Relaxed crystal structures

Ca7SnN6 (Ibam), relaxed in HSE06:
{"group": "Ibam", "cell": {"a": 6.331, "b": 11.734, "c": 12.717}, "sites": [["Ca", "4a", 0, 0, 0.25], ["Ca", "8j", 0.2156, 0.0473, 0], ["Ca", "16k", 0.1208, 0.2767, 0.1262], ["Sn", "4b", 0.5, 0, 0.25], ["N", "8j", 0.1214, 0.8474, 0], ["N", "16k", 0.2013, 0.3869, 0.3239]]}
